Relaxed point defects in CsSbSe2 (C2/c)

Each is one defect in a periodic cell, named by the atoms that it adds and removes. Nearby atoms may have rearranged, and its site needn't be the most stable one. Unless it was free, the lattice is the bulk crystal's, which may come from another functional.

Sn in place of one Sb atom (Cs12Sb11Se24Sn, charge +1), relaxed in r2SCAN:
48
Lattice="0 -11.0206 0 6.6446 0 -12.8482 14.3121 -5.5103 -0.38" pbc="T T T"
Se 17.321 -11.806 -11.839
Se 12.596 -6.18 -11.694
Cs 20.122 -9.644 -11.623
Sn 20.12 -5.582 -11.623
Se 8.039 -1.173 -11.593
Sb 15.375 -10.16 -11.521
Cs 15.366 -3.818 -11.523
Sb 10.565 -4.641 -11.351
Cs 10.572 -9.327 -11.344
Se 17.888 -6.681 -11.271
Se 13.343 -11.697 -11.17
Se 8.62 -6.287 -11.027
Se 5.984 -10.077 -8.844
Se 15.698 -10.147 -8.625
Se 10.923 -4.721 -8.476
Sb 18.387 -6.253 -8.387
Cs 18.316 -12.608 -8.333
Sb 13.739 -11.787 -8.322
Cs 13.575 -7.213 -8.261
Se 16.357 -15.775 -8.063
Cs 8.866 -12.737 -8.069
Sb 8.926 -6.302 -8.142
Se 11.657 -10.327 -7.947
Se 6.877 -4.785 -7.809
Se 14.091 -11.71 -5.418
Se 9.298 -6.144 -5.268
Sb 16.798 -15.52 -5.196
Se 4.54 -11.516 -5.208
Sb 12.064 -10.165 -5.093
Cs 11.967 -3.646 -5.106
Cs 7.33 -9.154 -4.916
Sb 7.233 -4.651 -4.928
Se 14.749 -6.013 -4.81
Cs 2.494 -3.672 -4.824
Se 9.999 -11.657 -4.749
Se 5.209 -6.198 -4.599
Se 12.42 -10.286 -2.206
Se 7.639 -4.806 -2.069
Sb 10.381 -11.815 -1.877
Se 2.924 -10.268 -1.948
Cs 10.416 -7.232 -1.942
Cs 5.708 -12.721 -1.748
Cs 0.969 -7.097 -1.672
Sb 5.565 -6.275 -1.695
Sb 0.895 -0.748 -1.63
Se 8.373 -10.248 -1.544
Se 3.599 -4.644 -1.395
Se 13.299 -15.589 -1.174

Sn in place of one Sb atom (Cs24Sb23Se48Sn, charge -1), relaxed in r2SCAN:
96
Lattice="-15.7605 0 -5.9174 -2.8968 11.0206 -12.5949 -2.8968 -11.0206 -12.5949" pbc="T T T"
Se -20.337 -0.692 -29.867
Se -12.481 0.718 -26.873
Cs -19.296 -1.716 -26.487
Sb -14.508 -0.825 -26.546
Se -16.529 0.725 -26.211
Se -14.134 -0.719 -23.666
Sn -6.606 1.043 -23.594
Se -18.913 -6.218 -23.53
Se -18.918 4.766 -23.535
Cs -11.353 1.737 -23.436
Cs -16.167 -3.772 -23.322
Sb -16.162 0.824 -23.332
Se -8.652 -0.666 -23.234
Se -18.188 -0.718 -23.006
Se -11.036 -4.812 -20.574
Se -6.218 0.722 -20.64
Se -11.032 6.24 -20.581
Sb -8.262 -0.803 -20.536
Se -15.799 0.704 -20.452
Cs -8.222 3.732 -20.429
Sb -13.077 -6.34 -20.252
Cs -12.992 -1.719 -20.247
Sb -13.044 4.681 -20.244
Cs -17.889 -7.291 -20.06
Sb -17.829 -0.835 -20.124
Cs -17.83 3.766 -20.117
Se -10.276 0.752 -20.031
Se -15.083 -4.774 -19.906
Se -15.08 6.217 -19.914
Se -12.683 -6.246 -17.368
Se -7.891 -0.797 -17.432
Se -12.69 4.796 -17.365
Sb -5.188 -4.679 -17.294
Cs -5.241 1.697 -17.271
Sb -5.157 6.343 -17.279
Cs -9.928 -3.746 -17.177
Se -17.457 -0.718 -17.245
Sb -9.863 0.781 -17.189
Cs -9.947 7.249 -17.166
Cs -14.76 -9.286 -17.056
Se -7.191 -6.25 -16.957
Sb -14.682 -4.67 -17.02
Cs -14.673 1.726 -17.042
Se -7.196 4.81 -16.962
Sb -14.721 6.34 -17.041
Se -11.94 -0.714 -16.849
Se -16.724 -6.193 -16.701
Se -16.741 4.792 -16.7
Se -4.827 -4.763 -14.406
Se -4.817 6.228 -14.401
Se -9.584 0.772 -14.234
Se -14.353 6.241 -14.151
Sb -6.835 -6.326 -14.067
Se -14.342 -4.802 -14.144
Cs -6.894 -1.711 -14.061
Sb -6.853 4.693 -14.085
Sb -11.603 -0.778 -13.958
Cs -6.813 9.306 -14.008
Cs -11.605 -7.25 -13.949
Se -4.091 0.711 -13.867
Cs -11.606 3.755 -13.948
Sb -16.387 -6.33 -13.829
Cs -16.314 -1.712 -13.841
Sb -16.37 4.689 -13.812
Se -8.874 -4.791 -13.748
Se -13.623 0.77 -13.671
Se -8.866 6.251 -13.741
Se -6.484 -6.199 -11.196
Se -6.472 4.787 -11.196
Se -11.259 -0.733 -11.061
Cs -3.727 -3.762 -10.989
Sb -3.723 0.825 -10.99
Cs -3.729 7.332 -10.989
Sb -8.519 -4.666 -10.87
Cs -8.542 1.726 -10.855
Sb -8.488 6.34 -10.851
Cs -13.287 -3.746 -10.718
Se -5.754 -0.712 -10.655
Sb -13.325 0.778 -10.716
Se -10.526 -6.233 -10.531
Se -15.308 -0.786 -10.476
Se -10.523 4.803 -10.534
Se -3.367 0.705 -8.112
Se -12.932 0.746 -7.873
Sb -5.396 -0.832 -7.774
Cs -5.382 3.766 -7.779
Cs -10.219 -1.718 -7.653
Se -2.629 -4.757 -7.571
Se -2.639 6.232 -7.575
Sb -14.944 -0.813 -7.377
Se -7.42 0.716 -7.442
Se -5.025 -0.722 -4.892
Cs -2.212 1.695 -4.709
Sb -7.045 0.827 -4.559
Se -9.077 -0.711 -4.233
Se -1.23 0.712 -1.348

Sn in place of one Sb atom (Cs24Sb23Se48Sn, atomic moments summing to 0.6 μB), relaxed in r2SCAN:
96
Lattice="-15.7605 0 -5.9174 -2.8968 11.0206 -12.5949 -2.8968 -11.0206 -12.5949" pbc="T T T"
Se -12.48 0.718 -26.873
Sb -14.506 -0.826 -26.544
Cs -19.276 -1.747 -26.409
Se -16.531 0.72 -26.21
Se -14.142 -0.72 -23.664
Sn -6.625 0.529 -23.584
Se -18.908 -6.231 -23.534
Cs -11.372 1.722 -23.464
Se -18.91 4.787 -23.536
Cs -16.163 -3.769 -23.333
Sb -16.166 0.827 -23.331
Se -8.76 -0.883 -23.223
Se -18.191 -0.719 -23
Se -6.311 0.733 -20.776
Se -11.032 -4.79 -20.576
Se -11.04 6.233 -20.575
Sb -8.331 -0.846 -20.4
Se -15.805 0.719 -20.449
Cs -8.31 3.783 -20.361
Cs -13.064 -1.746 -20.253
Sb -13.054 -6.339 -20.248
Sb -13.06 4.681 -20.244
Cs -17.806 -7.237 -20.127
Sb -17.83 -0.825 -20.118
Cs -17.827 3.768 -20.118
Se -10.33 0.709 -20.038
Se -15.075 -4.787 -19.914
Se -15.082 6.232 -19.913
Se -7.923 -0.709 -17.49
Se -12.696 -6.24 -17.365
Se -12.69 4.791 -17.367
Sb -5.173 -4.687 -17.285
Cs -5.172 1.745 -17.295
Sb -5.174 6.334 -17.288
Se -17.353 10.137 -17.269
Cs -9.942 -3.768 -17.157
Se -17.461 -0.719 -17.239
Sb -9.944 0.833 -17.152
Cs -9.947 7.251 -17.157
Cs -14.738 -9.299 -17.027
Se -7.198 -6.232 -16.956
Sb -14.714 -4.686 -17.033
Cs -14.714 1.736 -17.032
Se -7.201 4.792 -16.958
Sb -14.716 6.339 -17.034
Se -11.959 -0.729 -16.832
Se -16.74 -6.227 -16.702
Se -16.727 4.775 -16.701
Se -4.813 -4.791 -14.403
Se -4.813 6.228 -14.409
Se -9.586 0.721 -14.275
Se -14.357 -4.791 -14.151
Sb -6.838 -6.335 -14.073
Cs -6.841 -1.739 -14.08
Sb -6.84 4.685 -14.074
Se -14.356 6.231 -14.15
Cs -6.839 9.273 -14.08
Cs -11.609 -7.252 -13.948
Sb -11.608 -0.827 -13.95
Se -4.093 0.724 -13.869
Cs -11.609 3.772 -13.948
Sb -16.381 -6.337 -13.821
Cs -16.377 -1.739 -13.815
Sb -16.378 4.684 -13.82
Se -8.862 -4.788 -13.742
Se -8.864 6.233 -13.743
Se -13.631 0.723 -13.62
Se -6.473 -6.227 -11.194
Se -6.487 4.774 -11.196
Se -11.253 -0.736 -11.066
Cs -3.726 -3.769 -10.99
Sb -3.725 0.826 -10.989
Cs -3.726 7.159 -10.99
Sb -8.5 -4.684 -10.861
Cs -8.499 1.736 -10.864
Sb -8.498 6.34 -10.86
Cs -13.271 -3.767 -10.738
Se -5.751 -0.717 -10.658
Sb -13.266 0.83 -10.743
Se -10.517 -6.237 -10.532
Se -10.524 4.793 -10.53
Se -15.289 -0.708 -10.407
Se -3.364 0.722 -8.107
Se -12.888 0.703 -7.855
Sb -5.388 -0.823 -7.777
Cs -5.39 3.768 -7.776
Se -2.644 -4.79 -7.573
Cs -10.153 -1.746 -7.643
Se -2.644 6.229 -7.567
Sb -14.89 -0.848 -7.496
Se -7.413 0.722 -7.444
Se -5.023 -0.72 -4.896
Cs -2.28 1.745 -4.685
Sb -7.047 0.828 -4.563
Se -9.071 -0.717 -4.234
Se -1.15 0.733 -1.202
